Relaxed structures: Fd-3m LaMg2(100) on Fm-3m MgO(100)

2 cells of LaMg2(100) on 9 of MgO(100), with [010] along [011]; the film is strained by +1.4% and +1.4% in the plane and −0.6% along its normal. The learned potential PET-MAD placed the film on the substrate, for up to three pairs of terminations. DFT then relaxed up to 6 Å on each side of the interface, with the rest of the substrate held and the rest of the film rigid, and the same atoms of each slab alone.

The strained slab of Fd-3m LaMg2(100) alone (12 La and 24 Mg atoms), relaxed in r2SCAN+rVV10:
36
Lattice="8.8772 0 0 0 8.8772 0 0 0 25.6" pbc="T T F"
Mg 7.198 1.27 6.518
Mg 0.704 3.653 6.51
La 3.946 2.446 7.552
La 8.375 6.897 7.552
Mg 0.657 1.317 8.49
Mg 7.239 3.612 8.487
Mg 5.024 5.811 8.468
Mg 2.853 7.981 8.47
La 6.17 0.257 9.517
La 1.706 4.67 9.517
Mg 2.854 1.349 10.646
Mg 5.04 3.58 10.643
Mg 7.267 5.812 10.645
Mg 0.621 7.998 10.645
La 8.403 2.481 11.791
La 3.959 6.915 11.797
Mg 5.052 1.352 12.817
Mg 2.833 3.571 12.817
Mg 0.614 5.79 12.817
Mg 7.272 8.01 12.817
La 1.727 0.246 13.859
La 6.166 4.684 13.859
Mg 7.269 1.348 14.945
Mg 2.831 5.786 14.945
Mg 0.603 3.558 14.956
Mg 5.041 7.997 14.956
La 3.943 2.469 16.079
La 8.382 6.908 16.079
Mg 0.594 1.328 17.138
Mg 7.247 3.552 17.136
Mg 5.032 5.767 17.138
Mg 2.808 7.99 17.136
La 6.155 0.221 18.032
La 1.716 4.66 18.032
Mg 4.811 3.322 19.037
Mg 0.373 7.761 19.037

The interface (12 La, 105 Mg and 81 O atoms), relaxed in r2SCAN+rVV10:
198
Lattice="8.8772 0 0 0 8.8772 0 0 0 44.8" pbc="T T F"
Mg 2.956 0 6.997
Mg 5.915 0 6.997
Mg 8.875 0 6.997
O 1.477 1.479 6.981
O 4.436 1.479 6.981
O 7.396 1.479 6.981
Mg 2.956 2.959 6.997
Mg 5.915 2.959 6.997
Mg 8.875 2.959 6.997
O 1.477 4.438 6.981
O 4.436 4.438 6.981
O 7.396 4.438 6.981
Mg 2.956 5.918 6.997
Mg 5.915 5.918 6.997
Mg 8.875 5.918 6.997
O 1.477 7.397 6.981
O 4.436 7.397 6.981
O 7.396 7.397 6.981
O 2.956 -0.001 9.104
O 5.915 -0.001 9.104
O 8.874 -0.001 9.104
Mg 1.477 1.479 9.085
Mg 4.436 1.479 9.085
Mg 7.395 1.479 9.085
O 2.956 2.958 9.104
O 5.915 2.958 9.104
O 8.874 2.958 9.104
Mg 1.477 4.439 9.085
Mg 4.436 4.439 9.085
Mg 7.395 4.439 9.085
O 2.956 5.918 9.104
O 5.915 5.918 9.104
O 8.874 5.918 9.104
Mg 1.477 7.397 9.085
Mg 4.436 7.397 9.085
Mg 7.395 7.397 9.085
Mg 2.957 0 11.18
Mg 5.916 0 11.18
Mg 8.875 0 11.18
O 1.478 1.479 11.197
O 4.437 1.479 11.197
O 7.396 1.479 11.197
Mg 2.957 2.959 11.18
Mg 5.916 2.959 11.18
Mg 8.875 2.959 11.18
O 1.478 4.438 11.197
O 4.437 4.438 11.197
O 7.396 4.438 11.197
Mg 2.957 5.918 11.18
Mg 5.916 5.918 11.18
Mg 8.875 5.918 11.18
O 1.478 7.397 11.197
O 4.437 7.397 11.197
O 7.396 7.397 11.197
O 0 0 13.28
O 2.959 0 13.28
O 5.918 0 13.28
Mg 1.48 1.48 13.28
Mg 4.439 1.48 13.28
Mg 7.398 1.48 13.28
O 0 2.959 13.28
O 2.959 2.959 13.28
O 5.918 2.959 13.28
Mg 1.48 4.439 13.28
Mg 4.439 4.439 13.28
Mg 7.398 4.439 13.28
O 0 5.918 13.28
O 2.959 5.918 13.28
O 5.918 5.918 13.28
Mg 1.48 7.398 13.28
Mg 4.439 7.398 13.28
Mg 7.398 7.398 13.28
Mg 0 0 15.372
Mg 2.959 0 15.372
Mg 5.918 0 15.372
O 1.48 1.48 15.372
O 4.439 1.48 15.372
O 7.398 1.48 15.372
Mg 0 2.959 15.372
Mg 2.959 2.959 15.372
Mg 5.918 2.959 15.372
O 1.48 4.439 15.372
O 4.439 4.439 15.372
O 7.398 4.439 15.372
Mg 0 5.918 15.372
Mg 2.959 5.918 15.372
Mg 5.918 5.918 15.372
O 1.48 7.398 15.372
O 4.439 7.398 15.372
O 7.398 7.398 15.372
O 0 0 17.465
O 2.959 0 17.465
O 5.918 0 17.465
Mg 1.48 1.48 17.465
Mg 4.439 1.48 17.465
Mg 7.398 1.48 17.465
O 0 2.959 17.465
O 2.959 2.959 17.465
O 5.918 2.959 17.465
Mg 1.48 4.439 17.465
Mg 4.439 4.439 17.465
Mg 7.398 4.439 17.465
O 0 5.918 17.465
O 2.959 5.918 17.465
O 5.918 5.918 17.465
Mg 1.48 7.398 17.465
Mg 4.439 7.398 17.465
Mg 7.398 7.398 17.465
Mg 0.002 0.001 19.562
Mg 2.961 0 19.566
O 1.484 1.48 19.566
O 4.435 1.481 19.565
O 7.399 1.48 19.562
Mg 0.003 2.962 19.569
Mg 2.957 2.961 19.567
Mg 5.919 2.961 19.562
O 1.484 4.443 19.571
O 4.434 4.443 19.564
O 7.399 4.443 19.566
Mg 0.002 5.916 19.567
Mg 2.959 5.918 19.566
Mg 5.918 5.92 19.566
O 1.484 7.393 19.564
O 4.434 7.394 19.569
O 7.399 7.394 19.565
Mg 5.917 8.876 19.567
O 5.92 0.002 21.647
Mg 4.436 4.44 21.648
Mg 1.481 7.395 21.648
Mg 1.477 1.488 21.67
Mg 4.444 1.478 21.664
Mg 7.399 1.481 21.656
O 0 2.959 21.652
O 2.976 2.976 21.681
O 5.904 2.976 21.654
Mg 1.477 4.436 21.693
Mg 7.406 4.436 21.67
O 0.017 5.935 21.681
O 2.96 5.919 21.716
O 5.903 5.902 21.673
Mg 4.443 7.402 21.683
Mg 7.396 7.403 21.664
O 0.017 8.864 21.654
O 2.943 8.863 21.673
Mg 8.827 0.047 23.716
O 1.467 1.458 23.741
O 4.455 1.496 23.728
O 7.4 1.482 23.735
Mg 5.965 2.909 23.716
O 7.376 4.426 23.741
O 4.436 7.395 23.746
O 7.415 7.414 23.728
Mg 3.012 0.049 23.766
Mg 5.922 0.004 23.815
Mg 2.917 2.912 23.806
Mg -0.001 2.959 23.819
O 1.484 4.443 23.757
Mg 2.959 5.918 23.84
Mg 8.831 5.876 23.806
Mg 5.967 5.972 23.766
O 4.473 4.42 24.058
O 1.461 7.432 24.058
La 4.668 4.375 26.55
La 1.417 7.628 26.55
Mg 4.285 0.592 27.371
Mg 1.833 2.629 27.418
Mg 8.545 4.795 27.417
Mg 6.503 7.246 27.372
La 7.496 1.579 28.509
La 3.129 6.09 28.591
Mg 2.01 0.464 29.598
Mg 4.17 2.757 29.601
Mg 6.38 4.971 29.598
Mg 8.672 7.133 29.6
La 0.847 3.809 30.685
La 5.356 8.318 30.714
Mg 8.649 0.514 31.774
Mg 6.429 2.733 31.774
Mg 4.21 4.952 31.774
Mg 1.991 7.172 31.774
La 3.1 1.623 32.863
La 7.539 6.062 32.863
Mg 6.429 0.51 33.906
Mg 8.65 2.732 33.908
Mg 1.99 4.949 33.906
Mg 4.211 7.171 33.908
La 5.315 3.846 35.101
La 0.877 8.285 35.101
Mg 4.224 0.496 36.059
Mg 1.971 2.748 36.064
Mg 8.662 4.935 36.059
Mg 6.409 7.186 36.064
La 7.538 1.613 37.056
La 3.099 6.052 37.056
Mg 1.979 0.496 38.08
Mg 4.224 2.742 38.081
Mg 6.417 4.934 38.08
Mg 8.663 7.18 38.081

The strained slab of Fd-3m LaMg2(100) alone (12 La and 24 Mg atoms), relaxed in r2SCAN+rVV10:
36
Lattice="8.8772 0 0 0 8.8772 0 0 0 25.6" pbc="T T F"
La 5.189 4.045 7.067
La 1.089 8.146 7.067
Mg 4.306 0.56 7.805
Mg 1.968 2.756 7.805
Mg 8.673 4.928 7.805
Mg 6.478 7.266 7.804
La 3.137 6.098 8.772
La 7.575 1.66 8.902
Mg 2.039 0.523 10.01
Mg 4.235 2.793 10.011
Mg 6.441 4.999 10.011
Mg 8.711 7.195 10.01
La 0.904 3.862 11.141
La 5.369 8.327 11.142
Mg 8.686 0.548 12.163
Mg 6.466 2.767 12.163
Mg 4.247 4.986 12.163
Mg 2.028 7.206 12.163
La 3.137 1.658 13.251
La 7.576 6.096 13.251
Mg 6.466 0.544 14.295
Mg 8.687 2.766 14.297
Mg 2.027 4.983 14.295
Mg 4.248 7.205 14.297
La 5.352 3.88 15.49
La 0.914 8.319 15.49
Mg 4.261 0.53 16.448
Mg 8.7 4.969 16.448
Mg 2.008 2.782 16.452
Mg 6.446 7.22 16.452
La 7.575 1.648 17.444
La 3.136 6.086 17.444
Mg 2.016 0.53 18.468
Mg 4.261 2.776 18.47
Mg 6.454 4.968 18.468
Mg 8.7 7.214 18.47

The interface (12 La, 105 Mg and 81 O atoms), relaxed in r2SCAN+rVV10:
198
Lattice="8.8772 0 0 0 8.8772 0 0 0 44.8" pbc="T T F"
Mg 2.956 0 7.145
Mg 5.915 0 7.145
Mg 8.875 0 7.145
O 1.477 1.479 7.129
O 4.436 1.479 7.129
O 7.396 1.479 7.129
Mg 2.956 2.959 7.145
Mg 5.915 2.959 7.145
Mg 8.875 2.959 7.145
O 1.477 4.438 7.129
O 4.436 4.438 7.129
O 7.396 4.438 7.129
Mg 2.956 5.918 7.145
Mg 5.915 5.918 7.145
Mg 8.875 5.918 7.145
O 1.477 7.397 7.129
O 4.436 7.397 7.129
O 7.396 7.397 7.129
Mg 1.477 1.479 9.233
Mg 4.436 1.479 9.233
Mg 7.395 1.479 9.233
Mg 1.477 4.439 9.233
Mg 4.436 4.439 9.233
Mg 7.395 4.439 9.233
Mg 1.477 7.397 9.233
Mg 4.436 7.397 9.233
Mg 7.395 7.397 9.233
O 2.956 -0.001 9.252
O 5.915 -0.001 9.252
O 8.874 -0.001 9.252
O 2.956 2.958 9.252
O 5.915 2.958 9.252
O 8.874 2.958 9.252
O 2.956 5.918 9.252
O 5.915 5.918 9.252
O 8.874 5.918 9.252
Mg 2.957 0 11.328
Mg 5.916 0 11.328
Mg 8.875 0 11.328
O 1.478 1.479 11.345
O 4.437 1.479 11.345
O 7.396 1.479 11.345
Mg 2.957 2.959 11.328
Mg 5.916 2.959 11.328
Mg 8.875 2.959 11.328
O 1.478 4.438 11.345
O 4.437 4.438 11.345
O 7.396 4.438 11.345
Mg 2.957 5.918 11.328
Mg 5.916 5.918 11.328
Mg 8.875 5.918 11.328
O 1.478 7.397 11.345
O 4.437 7.397 11.345
O 7.396 7.397 11.345
O 0 0 13.428
O 2.959 0 13.428
O 5.918 0 13.428
Mg 1.48 1.48 13.428
Mg 4.439 1.48 13.428
Mg 7.398 1.48 13.428
O 0 2.959 13.428
O 2.959 2.959 13.428
O 5.918 2.959 13.428
Mg 1.48 4.439 13.428
Mg 4.439 4.439 13.428
Mg 7.398 4.439 13.428
O 0 5.918 13.428
O 2.959 5.918 13.428
O 5.918 5.918 13.428
Mg 1.48 7.398 13.428
Mg 4.439 7.398 13.428
Mg 7.398 7.398 13.428
Mg 0 0 15.52
Mg 2.959 0 15.52
Mg 5.918 0 15.52
O 1.48 1.48 15.52
O 4.439 1.48 15.52
O 7.398 1.48 15.52
Mg 0 2.959 15.52
Mg 2.959 2.959 15.52
Mg 5.918 2.959 15.52
O 1.48 4.439 15.52
O 4.439 4.439 15.52
O 7.398 4.439 15.52
Mg 0 5.918 15.52
Mg 2.959 5.918 15.52
Mg 5.918 5.918 15.52
O 1.48 7.398 15.52
O 4.439 7.398 15.52
O 7.398 7.398 15.52
O 0 0 17.613
O 2.959 0 17.613
O 5.918 0 17.613
Mg 1.48 1.48 17.613
Mg 4.439 1.48 17.613
Mg 7.398 1.48 17.613
O 0 2.959 17.613
O 2.959 2.959 17.613
O 5.918 2.959 17.613
Mg 1.48 4.439 17.613
Mg 4.439 4.439 17.613
Mg 7.398 4.439 17.613
O 0 5.918 17.613
O 2.959 5.918 17.613
O 5.918 5.918 17.613
Mg 1.48 7.398 17.613
Mg 4.439 7.398 17.613
Mg 7.398 7.398 17.613
Mg 0.003 0.002 19.713
Mg 2.957 0.003 19.715
Mg 5.915 0.003 19.712
O 1.484 1.483 19.714
O 4.434 1.485 19.711
O 7.397 1.484 19.71
Mg 0.003 2.957 19.715
Mg 2.959 2.959 19.714
Mg 5.915 2.961 19.715
O 1.485 4.433 19.711
O 4.435 4.435 19.715
O 7.399 4.434 19.711
Mg 0.004 5.915 19.712
Mg 2.961 5.915 19.715
Mg 5.916 5.916 19.713
O 1.484 7.396 19.711
O 4.434 7.399 19.71
O 7.398 7.397 19.707
O 0 -0.001 21.788
O 2.966 0.02 21.821
O 5.901 0.018 21.801
Mg 1.472 1.471 21.835
Mg 4.435 1.483 21.808
Mg 7.397 1.48 21.812
O 0.021 2.965 21.822
O 5.899 2.953 21.821
Mg 1.484 4.434 21.809
Mg 4.448 4.447 21.835
Mg 7.4 4.438 21.812
O 0.019 5.9 21.803
O 2.953 5.897 21.821
O 5.919 5.918 21.788
Mg 1.481 7.395 21.812
Mg 4.438 7.399 21.812
Mg 7.398 7.397 21.795
O 2.96 2.958 21.856
O 7.388 1.474 23.867
Mg 8.828 2.927 23.942
Mg 2.961 2.957 23.934
Mg 5.97 2.99 23.939
O 7.409 4.443 23.869
Mg 5.945 5.944 23.898
Mg 8.87 5.926 23.896
Mg 2.991 5.967 23.941
O 1.475 7.386 23.869
O 4.444 7.408 23.867
O 7.398 7.398 23.854
Mg 2.929 8.826 23.939
Mg 5.927 8.869 23.893
Mg 8.851 8.85 23.896
O 1.456 1.454 23.966
O 4.464 4.462 23.966
O 4.421 1.498 24.11
O 1.502 4.417 24.113
Mg 4.289 1.629 26.258
Mg 1.645 4.272 26.261
Mg 8.378 6.408 26.877
Mg 6.437 8.351 26.863
La 0.881 0.855 27.477
La 5.058 5.033 27.481
Mg 6.333 1.868 28.541
Mg 1.896 6.307 28.548
Mg 4.049 8.465 28.545
Mg 8.492 4.02 28.552
La 2.982 2.955 29.195
La 7.411 7.39 29.813
Mg 8.557 1.857 30.703
Mg 6.267 4.035 30.701
Mg 4.063 6.24 30.702
Mg 1.885 8.531 30.701
La 5.193 0.726 31.829
La 0.755 5.164 31.829
Mg 1.864 1.835 32.918
Mg 4.084 4.054 32.918
Mg 6.303 6.274 32.918
Mg 8.522 8.493 32.918
La 7.409 2.948 33.98
La 2.971 7.387 33.98
Mg 4.085 1.834 35.042
Mg 1.86 4.06 35.044
Mg 8.523 6.273 35.042
Mg 6.299 8.498 35.044
La 0.755 0.725 36.193
La 5.193 5.163 36.193
Mg 6.309 1.843 37.223
Mg 8.506 4.044 37.221
Mg 1.87 6.282 37.223
Mg 4.067 8.483 37.221
La 2.971 2.95 37.986
La 7.41 7.389 37.986

The strained slab of Fd-3m LaMg2(100) alone (12 La and 24 Mg atoms), relaxed in r2SCAN+rVV10:
36
Lattice="8.8772 0 0 0 8.8772 0 0 0 25.6" pbc="T T F"
Mg 4.074 1.862 7.055
Mg 1.908 4.028 7.055
Mg 8.512 6.301 7.055
Mg 6.347 8.466 7.055
La 0.773 0.725 8.074
La 5.211 5.163 8.074
Mg 6.339 1.854 9.1
Mg 8.522 4.037 9.1
Mg 1.901 6.293 9.1
Mg 4.084 8.476 9.1
La 2.993 2.946 10.102
La 7.432 7.385 10.102
Mg 8.55 1.827 11.252
Mg 6.313 4.065 11.251
Mg 4.112 6.266 11.252
Mg 1.874 8.504 11.251
La 5.214 0.726 12.331
La 0.776 5.164 12.331
Mg 1.885 1.835 13.42
Mg 4.105 4.055 13.42
Mg 6.324 6.274 13.42
Mg 8.543 8.493 13.42
La 7.43 2.949 14.481
La 2.992 7.387 14.481
Mg 4.106 1.835 15.544
Mg 1.881 4.06 15.546
Mg 8.544 6.273 15.544
Mg 6.32 8.499 15.546
La 0.776 0.725 16.694
La 5.215 5.164 16.694
Mg 6.33 1.844 17.724
Mg 8.527 4.045 17.723
Mg 1.891 6.282 17.724
Mg 4.088 8.483 17.723
La 2.993 2.951 18.487
La 7.431 7.389 18.487
